Relaxed point defects in Se9Ga8 (P3m1)

Each is one defect in a periodic cell, named by the atoms that it adds and removes. Nearby atoms may have rearranged, and its site needn't be the most stable one. Unless it was free, the lattice is the bulk crystal's, which may come from another functional.

One interstitial Se atom (Ga72Se82, charge +1, atomic moments summing to 0.6 μB), loosely relaxed in r2SCAN+rVV10:
154
Lattice="11.2844 0 0 5.6422 9.7726 0 0 0 33.662" pbc="T T T"
Se 1.964 3.298 0.117
Se 5.724 3.27 0.108
Se 9.474 3.272 0.12
Se 11.348 6.55 0.146
Se 3.825 0.014 0.207
Se 3.835 6.608 0.213
Se 7.568 6.609 0.187
Se 13.289 9.748 0.216
Se 0.029 0.029 0.416
Ga 9.44 5.441 1.332
Ga 13.246 5.412 1.317
Ga 3.852 2.218 1.398
Ga 7.59 2.188 1.38
Ga 5.712 5.418 1.375
Ga 11.372 8.713 1.411
Ga 11.364 2.3 1.453
Ga 7.629 8.678 1.652
Ga 14.889 8.569 1.771
Se 1.934 1.107 3.044
Se 5.685 1.078 2.981
Se 9.413 1.052 3.042
Se 3.796 4.342 2.974
Se 7.552 4.331 2.966
Se 11.292 4.343 2.983
Se 9.439 7.561 3.042
Se 13.078 7.503 3.095
Se 5.639 7.57 3.088
Ga 5.666 1.075 5.318
Ga 3.792 4.332 5.312
Ga 7.545 4.337 5.305
Ga 11.313 4.305 5.322
Ga 1.917 1.069 5.373
Ga 9.438 1.06 5.373
Ga 5.668 7.597 5.416
Ga 9.42 7.593 5.377
Ga 13.197 7.592 5.433
Se 5.669 3.246 6.438
Se 9.418 3.248 6.448
Se 7.533 0.002 6.49
Se 1.912 3.253 6.457
Se 3.788 6.476 6.499
Se 7.551 6.482 6.486
Se 11.294 6.47 6.473
Se 5.675 9.771 6.512
Se 9.444 9.763 6.483
Se 1.869 1.058 9.642
Se 5.633 1.06 9.628
Se 9.382 1.058 9.634
Se 3.753 4.307 9.631
Se 7.507 4.305 9.63
Se 11.271 4.308 9.633
Se 5.626 7.568 9.643
Se 9.389 7.572 9.644
Se 13.15 7.57 9.633
Ga 1.869 3.231 10.796
Ga 5.629 3.223 10.798
Ga 9.387 3.227 10.795
Ga 3.741 6.476 10.794
Ga 7.506 6.471 10.795
Ga 11.272 6.478 10.794
Ga 9.398 9.749 10.796
Ga 13.146 9.741 10.795
Ga 16.905 9.746 10.794
Ga 1.864 3.229 13.222
Ga 5.632 3.227 13.225
Ga 9.391 3.229 13.221
Ga 7.508 6.482 13.222
Ga 11.269 6.483 13.22
Ga 15.028 6.487 13.221
Ga 9.391 9.743 13.222
Ga 13.155 9.742 13.222
Ga 16.907 9.747 13.222
Se 1.866 1.057 14.364
Se 5.632 1.054 14.364
Se 9.39 1.062 14.369
Se 3.747 4.315 14.362
Se 7.514 4.314 14.369
Se 11.27 4.316 14.368
Se 5.629 7.573 14.362
Se 9.391 7.57 14.364
Se 13.146 7.57 14.366
Se 3.766 0.015 17.581
Se 7.53 0.019 17.583
Se 11.293 0.02 17.579
Se 5.652 3.274 17.583
Se 9.412 3.273 17.575
Se 13.168 3.274 17.58
Se 7.531 6.533 17.581
Se 11.289 6.53 17.574
Se 15.054 6.532 17.587
Ga 1.889 1.105 18.736
Ga 5.648 1.103 18.735
Ga 9.414 1.107 18.735
Ga 3.768 4.356 18.735
Ga 7.537 4.361 18.733
Ga 11.289 4.362 18.734
Ga 5.654 7.623 18.736
Ga 9.414 7.617 18.734
Ga 13.167 7.619 18.731
Ga 1.89 1.11 21.163
Ga 5.651 1.106 21.161
Ga 9.405 1.111 21.162
Ga 3.767 4.36 21.161
Ga 7.531 4.358 21.159
Ga 11.291 4.365 21.161
Ga 5.65 7.623 21.162
Ga 9.414 7.621 21.161
Ga 13.166 7.621 21.155
Se 3.77 0.02 22.313
Se 7.527 0.015 22.311
Se 11.289 0.024 22.309
Se 5.648 3.276 22.312
Se 9.411 3.28 22.314
Se 13.169 3.279 22.316
Se 7.531 6.53 22.306
Se 11.292 6.535 22.314
Se 15.046 6.535 22.304
Se 5.643 1.131 25.5
Se 9.35 1.142 25.495
Se 3.757 4.377 25.495
Se 11.229 4.389 25.504
Se 5.616 7.592 25.491
Se 9.377 7.594 25.493
Se 1.859 1.12 25.58
Se 7.489 4.374 25.58
Se 13.13 7.637 25.567
Ga 13.134 3.348 26.622
Ga 9.432 9.763 26.606
Ga 16.845 9.767 26.599
Ga 7.5 0.05 26.704
Ga 5.599 3.279 26.708
Ga 9.382 3.286 26.706
Ga 11.244 6.538 26.706
Ga 15.022 6.529 26.686
Ga 7.495 6.561 26.703
Ga 13.149 3.505 29.039
Ga 9.563 9.703 29.019
Ga 16.775 9.724 29.008
Ga 5.606 3.284 29.147
Ga 9.39 3.291 29.145
Ga 15.029 6.544 29.127
Ga 7.502 6.563 29.142
Ga 11.251 6.551 29.148
Ga 7.518 0.047 29.15
Se 1.9 1.144 29.765
Se 5.628 1.112 30.323
Se 9.414 1.119 30.316
Se 3.74 4.392 30.328
Se 7.499 4.381 30.295
Se 11.27 4.38 30.323
Se 5.608 7.641 30.294
Se 9.384 7.649 30.322
Se 13.146 7.636 30.292
Se 1.445 0.408 32.198

One interstitial Se atom (Ga72Se82, charge -1, atomic moments summing to 0.6 μB), relaxed in r2SCAN+rVV10:
154
Lattice="11.2844 0 0 5.6422 9.7726 0 0 0 33.662" pbc="T T T"
Ga 9.381 5.393 0.865
Ga 7.495 2.144 1.085
Ga 11.257 2.149 1.054
Ga 5.627 5.384 1.095
Ga 13.116 5.378 1.112
Ga 11.23 8.648 1.112
Ga 7.511 8.652 1.061
Ga 3.715 2.132 1.156
Ga 15.004 8.647 1.158
Se 9.291 7.444 2.55
Se 7.456 4.268 2.583
Se 11.12 4.275 2.551
Se 1.747 0.977 2.68
Se 5.518 0.977 2.717
Se 9.28 0.991 2.704
Se 3.631 4.242 2.724
Se 5.525 7.493 2.704
Se 13.042 7.498 2.71
Ga 7.284 4.157 4.912
Ga 11.039 4.158 4.88
Ga 9.163 7.403 4.88
Ga 1.661 0.911 5.014
Ga 5.394 0.882 5.043
Ga 9.174 0.924 5.034
Ga 5.425 7.415 5.034
Ga 12.942 7.424 5.042
Ga 3.499 4.166 5.05
Se 5.41 3.078 6.134
Se 9.165 3.121 6.081
Se 12.843 3.107 6.098
Se 7.322 6.31 6.084
Se 11.03 6.32 6.065
Se 9.155 9.49 6.088
Se 14.822 6.335 6.183
Se 12.935 9.6 6.177
Se 16.701 9.597 6.151
Se 3.684 2.112 7.95
Se 5.85 1.15 9.834
Se 1.973 1.175 9.848
Se 9.528 1.169 9.781
Se 7.642 4.445 9.755
Se 11.408 4.445 9.751
Se 3.892 4.537 9.831
Se 5.743 7.709 9.78
Se 9.525 7.705 9.752
Se 13.304 7.717 9.805
Ga 3.915 0.093 10.923
Ga 9.524 3.349 10.909
Ga 2.01 3.395 10.927
Ga 5.761 3.358 10.921
Ga 7.631 6.623 10.908
Ga 11.415 6.622 10.913
Ga 0.057 0.064 10.999
Ga 7.696 0.093 11.025
Ga 3.89 6.66 11.021
Ga 3.895 0.093 13.348
Ga 9.522 3.342 13.345
Ga 5.758 3.356 13.347
Ga 7.628 6.626 13.344
Ga 11.411 6.619 13.349
Ga 0.083 0.077 13.424
Ga 7.684 0.071 13.439
Ga 1.997 3.372 13.35
Ga 3.876 6.652 13.436
Se 2.009 1.19 14.489
Se 5.761 1.188 14.516
Se 3.881 4.434 14.521
Se 7.646 4.449 14.49
Se 11.392 4.447 14.501
Se 9.521 7.692 14.499
Se 9.528 1.218 14.593
Se 5.786 7.686 14.59
Se 13.255 7.679 14.598
Se 0.061 0.047 17.725
Se 3.816 0.045 17.718
Se 7.58 0.049 17.733
Se 1.939 3.306 17.721
Se 5.7 3.306 17.724
Se 9.459 3.309 17.733
Se 3.82 6.562 17.726
Se 7.58 6.565 17.724
Se 11.342 6.565 17.724
Ga 1.941 1.135 18.877
Ga 5.693 1.134 18.877
Ga 9.467 1.134 18.881
Ga 3.818 4.391 18.878
Ga 7.577 4.398 18.882
Ga 11.346 4.395 18.879
Ga 13.224 7.647 18.879
Ga 5.701 7.65 18.88
Ga 9.46 7.65 18.878
Ga 1.939 1.128 21.304
Ga 5.689 1.127 21.303
Ga 9.456 1.13 21.306
Ga 3.809 4.384 21.304
Ga 7.571 4.389 21.306
Ga 11.341 4.39 21.304
Ga 5.698 7.643 21.305
Ga 9.455 7.648 21.305
Ga 13.212 7.64 21.304
Se 0.053 0.043 22.452
Se 3.813 0.041 22.463
Se 7.571 0.04 22.451
Se 1.929 3.297 22.459
Se 5.689 3.298 22.454
Se 9.457 3.304 22.453
Se 3.811 6.557 22.45
Se 7.578 6.558 22.459
Se 11.33 6.558 22.46
Se 13.16 7.595 25.643
Se 1.883 1.083 25.651
Se 5.641 1.076 25.651
Se 9.404 1.083 25.651
Se 3.759 4.34 25.655
Se 7.524 4.34 25.66
Se 11.285 4.341 25.651
Se 5.643 7.595 25.65
Se 9.409 7.596 25.651
Ga 5.639 3.246 26.81
Ga 9.407 3.251 26.812
Ga 13.161 3.252 26.814
Ga 7.525 6.515 26.812
Ga 11.285 6.509 26.814
Ga 15.039 6.514 26.807
Ga 5.643 9.767 26.806
Ga 9.402 9.764 26.814
Ga 13.165 9.762 26.807
Ga 1.875 3.246 29.24
Ga 5.628 3.239 29.236
Ga 9.398 3.241 29.237
Ga 7.513 6.509 29.236
Ga 11.279 6.508 29.24
Ga 15.034 6.506 29.231
Ga 9.399 9.762 29.24
Ga 13.156 9.758 29.232
Ga 16.919 9.764 29.23
Se 1.873 1.074 30.383
Se 5.639 1.073 30.388
Se 9.395 1.068 30.377
Se 3.755 4.337 30.384
Se 7.512 4.331 30.373
Se 11.278 4.334 30.381
Se 5.629 7.595 30.375
Se 9.396 7.591 30.385
Se 13.161 7.593 30.383
Se 9.365 3.172 33.412
Se 7.447 6.5 33.422
Se 11.302 6.513 33.434
Se 1.869 3.217 33.503
Se 5.584 3.207 33.526
Se 13.128 9.729 33.543
Se 16.875 9.727 33.524
Se 9.377 9.767 33.503
Se 15.007 6.478 33.552

Ga in place of one Se atom (Ga73Se80, charge +1), loosely relaxed in r2SCAN+rVV10:
153
Lattice="11.2844 0 0 5.6422 9.7726 0 0 0 33.662" pbc="T T T"
Se 7.496 0.406 0.056
Se 11.337 6.971 0.134
Se 15.153 6.954 0.169
Ga 7.538 9.237 0.712
Ga 11.285 2.73 0.809
Ga 3.829 2.668 0.9
Ga 7.57 2.634 0.967
Ga 15.098 9.199 1.126
Ga 5.805 5.825 1.31
Ga 9.443 5.828 1.251
Ga 13.22 5.818 1.408
Ga 11.344 9.052 1.475
Se 11.286 4.363 2.747
Se 3.711 4.306 2.808
Se 7.556 4.276 2.809
Se 9.865 1.003 2.934
Se 5.397 1.114 3.031
Se 13.172 7.694 3.024
Ga 7.462 9.109 3.053
Se 5.589 7.486 3.229
Se 9.444 7.552 3.157
Ga 3.734 3.962 5.146
Ga 11.284 3.975 5.09
Ga 1.887 0.478 5.182
Ga 9.467 0.641 5.224
Ga 7.522 3.986 5.166
Ga 5.611 0.707 5.314
Ga 13.157 7.283 5.313
Ga 9.453 7.264 5.491
Ga 5.641 7.22 5.557
Se 1.852 2.773 6.124
Se 9.42 2.888 6.227
Se 5.626 2.95 6.307
Se 3.684 6.069 6.409
Se 11.347 6.058 6.396
Se 13.185 9.466 6.403
Se 7.567 6.061 6.485
Se 5.603 9.418 6.583
Se 9.443 9.431 6.581
Se 1.848 0.908 9.647
Se 9.369 0.911 9.648
Se 11.252 4.159 9.644
Se 13.134 7.426 9.644
Se 5.61 0.914 9.66
Se 3.727 4.156 9.653
Se 7.492 4.153 9.658
Se 5.611 7.411 9.658
Se 9.368 7.415 9.657
Ga 1.843 3.078 10.818
Ga 5.608 3.084 10.827
Ga 9.375 3.078 10.821
Ga 3.72 6.329 10.814
Ga 7.493 6.324 10.822
Ga 11.253 6.332 10.81
Ga 5.607 9.595 10.808
Ga 9.366 9.593 10.814
Ga 13.135 9.596 10.814
Ga 1.85 3.095 13.249
Ga 3.728 6.35 13.243
Ga 7.497 6.345 13.248
Ga 11.255 6.351 13.242
Ga 5.611 9.611 13.237
Ga 9.368 9.612 13.241
Ga 13.138 9.613 13.239
Ga 5.61 3.1 13.251
Ga 9.374 3.095 13.251
Se 1.849 0.923 14.39
Se 5.612 0.924 14.384
Se 9.376 0.92 14.39
Se 3.731 4.185 14.397
Se 7.493 4.181 14.4
Se 11.256 4.185 14.394
Se 5.613 7.439 14.381
Se 9.375 7.443 14.388
Se 13.137 7.445 14.387
Se 3.765 0.024 17.642
Se 7.53 0.023 17.638
Se 11.288 0.023 17.64
Se 5.646 3.28 17.643
Se 9.408 3.281 17.641
Se 13.17 3.278 17.643
Se 7.527 6.538 17.641
Se 11.287 6.536 17.643
Se 15.051 6.538 17.645
Ga 1.885 1.11 18.799
Ga 5.65 1.109 18.797
Ga 9.41 1.112 18.798
Ga 3.765 4.366 18.8
Ga 7.531 4.367 18.797
Ga 11.29 4.366 18.8
Ga 5.65 7.629 18.798
Ga 9.409 7.626 18.798
Ga 13.169 7.628 18.797
Ga 1.886 1.124 21.225
Ga 5.651 1.122 21.223
Ga 9.412 1.122 21.225
Ga 3.766 4.379 21.223
Ga 7.534 4.381 21.222
Ga 11.29 4.379 21.226
Ga 5.649 7.641 21.222
Ga 9.412 7.638 21.225
Ga 13.173 7.64 21.224
Se 3.767 0.037 22.375
Se 7.53 0.038 22.377
Se 11.292 0.037 22.378
Se 5.65 3.296 22.372
Se 9.409 3.294 22.378
Se 13.171 3.295 22.378
Se 7.529 6.553 22.373
Se 11.291 6.552 22.376
Se 15.053 6.551 22.372
Se 1.86 1.221 25.629
Se 5.621 1.218 25.626
Se 9.383 1.22 25.638
Se 3.738 4.485 25.625
Se 7.499 4.49 25.628
Se 11.263 4.485 25.631
Se 5.62 7.74 25.633
Se 9.385 7.739 25.63
Se 13.144 7.732 25.628
Ga 3.74 0.135 26.781
Ga 7.497 0.127 26.778
Ga 11.267 0.135 26.784
Ga 5.616 3.394 26.767
Ga 9.378 3.402 26.772
Ga 13.145 3.395 26.774
Ga 7.502 6.659 26.784
Ga 11.263 6.655 26.786
Ga 15.024 6.652 26.785
Ga 7.491 0.142 29.204
Ga 3.746 0.153 29.209
Ga 11.265 0.156 29.209
Ga 5.62 3.411 29.191
Ga 9.377 3.416 29.194
Ga 13.146 3.414 29.201
Ga 7.502 6.682 29.214
Ga 11.262 6.677 29.219
Ga 15.021 6.674 29.216
Se 9.369 1.246 30.345
Se 7.499 4.502 30.346
Se 1.867 1.246 30.359
Se 5.628 1.249 30.359
Se 3.745 4.499 30.355
Se 11.262 4.498 30.355
Se 5.621 7.764 30.378
Se 9.383 7.762 30.383
Se 13.146 7.756 30.39
Se 11.235 0.537 33.387
Se 9.382 3.782 33.427
Se 5.708 3.772 33.502
Se 13.229 3.811 33.473
Se 3.939 0.461 33.56
Se 7.59 6.883 33.6

Ga in place of one Se atom (Ga73Se80, charge -1), relaxed in r2SCAN+rVV10:
153
Lattice="11.2844 0 0 5.6422 9.7726 0 0 0 33.662" pbc="T T T"
Se 3.935 0.207 0.004
Se 7.675 6.714 0.071
Se 15.108 6.654 0.109
Se 11.406 6.767 0.138
Se 7.582 0.178 0.172
Ga 11.609 2.298 0.77
Ga 3.897 2.457 0.846
Ga 15.247 8.887 1.124
Ga 7.53 8.993 1.126
Ga 7.76 2.38 1.195
Ga 5.79 5.633 1.266
Ga 9.562 5.666 1.397
Ga 13.208 5.611 1.473
Ga 11.328 8.848 1.561
Ga 1.128 0.983 2.656
Se 3.632 4.16 2.824
Se 7.54 4.292 2.858
Se 11.259 4.439 2.902
Se 9.74 0.986 2.966
Se 5.602 1.149 2.966
Se 5.559 7.484 2.961
Se 9.344 7.682 2.96
Se 13.198 7.681 3.008
Ga 1.714 0.969 5.04
Ga 3.635 4.157 5.176
Ga 7.461 4.177 5.194
Ga 11.24 4.3 5.213
Ga 5.541 0.919 5.261
Ga 9.371 0.85 5.276
Ga 5.553 7.451 5.272
Ga 9.368 7.514 5.266
Ga 13.068 7.468 5.307
Se 5.552 3.133 6.319
Se 9.355 3.105 6.285
Se 7.473 6.345 6.327
Se 13.053 3.127 6.353
Se 3.665 6.309 6.355
Se 13.078 9.648 6.422
Se 9.251 9.695 6.355
Se 11.197 6.414 6.467
Se 5.574 9.579 6.464
Se 1.811 1.008 9.613
Se 5.576 1.004 9.618
Se 9.337 1.008 9.616
Se 3.694 4.264 9.619
Se 7.458 4.263 9.62
Se 11.216 4.264 9.619
Se 5.575 7.514 9.616
Se 9.336 7.523 9.615
Se 13.103 7.522 9.614
Ga 5.575 3.177 10.768
Ga 9.337 3.174 10.772
Ga 13.097 3.176 10.767
Ga 7.455 6.436 10.77
Ga 11.22 6.439 10.762
Ga 14.979 6.434 10.771
Ga 9.332 9.694 10.765
Ga 13.1 9.691 10.767
Ga 16.859 9.689 10.762
Ga 5.581 3.186 13.197
Ga 9.337 3.18 13.2
Ga 13.106 3.183 13.195
Ga 7.457 6.441 13.198
Ga 11.226 6.447 13.191
Ga 14.988 6.442 13.2
Ga 9.341 9.701 13.193
Ga 13.105 9.7 13.196
Ga 16.863 9.697 13.192
Se 11.224 4.273 14.349
Se 1.819 1.013 14.354
Se 5.582 1.015 14.354
Se 9.345 1.012 14.358
Se 3.702 4.27 14.358
Se 7.462 4.271 14.361
Se 5.583 7.532 14.36
Se 9.343 7.53 14.351
Se 13.107 7.53 14.355
Se 0.013 0.011 17.648
Se 3.777 0.01 17.643
Se 7.537 0.01 17.646
Se 1.895 3.269 17.644
Se 5.658 3.268 17.639
Se 9.417 3.27 17.638
Se 3.775 6.526 17.649
Se 7.539 6.524 17.639
Se 11.297 6.524 17.642
Ga 1.899 1.098 18.805
Ga 5.658 1.101 18.804
Ga 9.418 1.104 18.805
Ga 3.78 4.352 18.804
Ga 7.54 4.355 18.803
Ga 11.297 4.354 18.803
Ga 5.664 7.611 18.805
Ga 9.418 7.611 18.804
Ga 13.176 7.612 18.807
Ga 1.903 1.102 21.234
Ga 5.662 1.104 21.233
Ga 9.424 1.106 21.234
Ga 3.786 4.356 21.233
Ga 7.544 4.36 21.234
Ga 11.302 4.359 21.233
Ga 5.667 7.617 21.234
Ga 9.423 7.616 21.233
Ga 13.183 7.618 21.235
Se 0.02 0.016 22.383
Se 3.782 0.014 22.385
Se 7.542 0.017 22.384
Se 1.9 3.274 22.383
Se 5.664 3.273 22.388
Se 9.423 3.274 22.388
Se 3.782 6.53 22.381
Se 7.544 6.53 22.388
Se 11.303 6.53 22.386
Se 5.678 1.112 25.645
Se 3.804 4.371 25.65
Se 7.565 4.376 25.636
Se 13.197 7.628 25.639
Se 1.922 1.112 25.666
Se 9.443 1.112 25.663
Se 11.33 4.377 25.656
Se 5.685 7.634 25.667
Se 9.448 7.635 25.651
Ga 0.039 0.034 26.841
Ga 3.805 0.028 26.83
Ga 7.553 0.021 26.814
Ga 1.925 3.286 26.822
Ga 5.69 3.284 26.807
Ga 9.441 3.293 26.811
Ga 3.79 6.545 26.81
Ga 7.571 6.539 26.816
Ga 11.323 6.548 26.824
Ga 7.558 0.038 29.244
Ga 5.706 3.296 29.235
Ga 9.446 3.296 29.238
Ga 7.573 6.549 29.246
Ga 3.801 6.554 29.236
Ga 0.037 0.037 29.276
Ga 3.805 0.037 29.264
Ga 1.929 3.291 29.252
Ga 11.33 6.559 29.26
Se 1.927 1.128 30.411
Se 5.69 1.13 30.398
Se 9.431 1.134 30.391
Se 3.824 4.381 30.371
Se 7.579 4.384 30.394
Se 11.328 4.38 30.392
Se 5.685 7.621 30.39
Se 9.448 7.638 30.411
Se 13.217 7.644 30.408
Se 11.274 0.066 33.252
Se 13.358 3.666 33.41
Se 5.873 3.502 33.608
Se 9.588 3.506 33.655

Se in place of one Ga atom (Ga71Se82, charge +1), loosely relaxed in r2SCAN+rVV10:
153
Lattice="11.2844 0 0 5.6422 9.7726 0 0 0 33.662" pbc="T T T"
Se 3.794 0.045 0.024
Se 7.561 0.032 0.012
Se 5.667 3.293 0
Se 11.332 6.539 0.027
Se 7.573 6.551 -0.002
Ga 5.685 5.466 1.246
Ga 3.816 2.196 1.295
Ga 7.527 2.192 1.262
Se 11.299 2.187 1.298
Ga 9.442 5.489 1.287
Ga 13.208 5.482 1.302
Ga 7.583 8.703 1.28
Ga 11.316 8.717 1.254
Ga 15.053 8.687 1.263
Se 3.767 4.348 2.841
Se 7.53 4.337 2.827
Se 5.636 7.615 2.828
Se 1.969 1.047 2.897
Se 9.324 1.041 2.872
Se 5.646 1.079 2.861
Se 11.294 4.447 2.904
Se 9.397 7.601 2.865
Se 13.157 7.609 2.866
Ga 1.871 1.08 5.234
Ga 5.631 1.077 5.2
Ga 9.389 1.088 5.215
Ga 3.743 4.336 5.182
Ga 7.505 4.332 5.17
Ga 11.275 4.346 5.237
Ga 5.622 7.59 5.168
Ga 9.395 7.592 5.205
Ga 13.15 7.594 5.204
Se 5.625 3.254 6.306
Se 9.38 3.259 6.323
Se 13.158 3.255 6.338
Se 7.498 6.5 6.296
Se 15.035 6.502 6.308
Se 9.401 9.757 6.341
Se 13.146 9.762 6.333
Se 16.908 9.755 6.314
Se 11.27 6.522 6.35
Se 1.86 1.069 9.579
Se 5.625 1.071 9.573
Se 9.384 1.069 9.575
Se 3.744 4.328 9.575
Se 7.503 4.327 9.578
Se 11.265 4.327 9.581
Se 5.621 7.586 9.575
Se 9.383 7.585 9.582
Se 13.149 7.586 9.575
Ga 5.621 3.239 10.744
Ga 9.382 3.237 10.745
Ga 13.149 3.241 10.745
Ga 7.498 6.499 10.746
Ga 11.269 6.501 10.744
Ga 15.026 6.499 10.745
Ga 9.386 9.759 10.744
Ga 13.145 9.755 10.744
Ga 16.904 9.755 10.746
Ga 5.623 3.239 13.177
Ga 9.39 3.239 13.176
Ga 13.145 3.243 13.176
Ga 7.504 6.505 13.176
Ga 11.271 6.501 13.174
Ga 15.022 6.504 13.177
Ga 9.386 9.756 13.176
Ga 13.15 9.752 13.177
Ga 16.908 9.758 13.178
Se 1.865 1.073 14.323
Se 5.627 1.067 14.322
Se 9.386 1.071 14.326
Se 3.743 4.331 14.321
Se 7.508 4.33 14.317
Se 11.268 4.333 14.325
Se 5.623 7.587 14.324
Se 9.392 7.585 14.323
Se 13.144 7.585 14.332
Se 0.011 0.009 17.646
Se 3.772 0.004 17.638
Se 7.53 0.007 17.643
Se 1.888 3.268 17.639
Se 5.654 3.265 17.638
Se 9.414 3.267 17.638
Se 3.769 6.522 17.644
Se 7.536 6.523 17.638
Se 11.295 6.523 17.631
Ga 1.897 1.098 18.801
Ga 5.65 1.096 18.801
Ga 9.413 1.099 18.802
Ga 3.773 4.348 18.801
Ga 7.535 4.353 18.801
Ga 11.294 4.357 18.8
Ga 5.657 7.607 18.802
Ga 9.419 7.606 18.801
Ga 13.17 7.607 18.803
Ga 1.895 1.097 21.234
Ga 5.653 1.097 21.233
Ga 9.414 1.102 21.234
Ga 3.773 4.35 21.233
Ga 7.536 4.352 21.233
Ga 11.295 4.355 21.233
Ga 5.659 7.607 21.233
Ga 9.415 7.607 21.233
Ga 13.171 7.606 21.234
Se 0.01 0.009 22.382
Se 3.774 0.006 22.386
Se 7.533 0.006 22.383
Se 1.89 3.268 22.388
Se 5.653 3.267 22.389
Se 9.416 3.271 22.391
Se 3.772 6.523 22.384
Se 7.536 6.52 22.391
Se 11.292 6.522 22.392
Se 1.88 1.082 25.705
Se 5.64 1.079 25.709
Se 9.4 1.081 25.704
Se 3.76 4.342 25.715
Se 7.522 4.342 25.716
Se 11.281 4.343 25.699
Se 5.639 7.595 25.712
Se 9.402 7.594 25.706
Se 13.162 7.595 25.702
Ga 5.64 3.249 26.866
Ga 9.406 3.251 26.858
Ga 13.157 3.253 26.857
Ga 7.521 6.514 26.868
Ga 11.283 6.51 26.86
Ga 15.038 6.514 26.867
Ga 9.4 9.764 26.861
Ga 13.163 9.763 26.861
Ga 16.923 9.769 26.859
Ga 5.636 3.241 29.3
Ga 9.405 3.253 29.289
Ga 13.16 3.252 29.288
Ga 7.527 6.515 29.302
Ga 11.28 6.511 29.291
Ga 15.035 6.514 29.302
Ga 5.64 9.77 29.289
Ga 9.402 9.764 29.292
Ga 13.16 9.762 29.292
Se 1.88 1.083 30.449
Se 9.401 1.082 30.448
Se 5.64 1.074 30.459
Se 3.756 4.337 30.458
Se 7.522 4.335 30.455
Se 11.285 4.34 30.45
Se 5.64 7.602 30.458
Se 9.407 7.599 30.461
Se 13.156 7.596 30.46
Se 0.031 0.009 33.621
Se 1.92 3.294 33.647
Se 9.423 3.301 33.622
Se 3.793 6.533 33.658
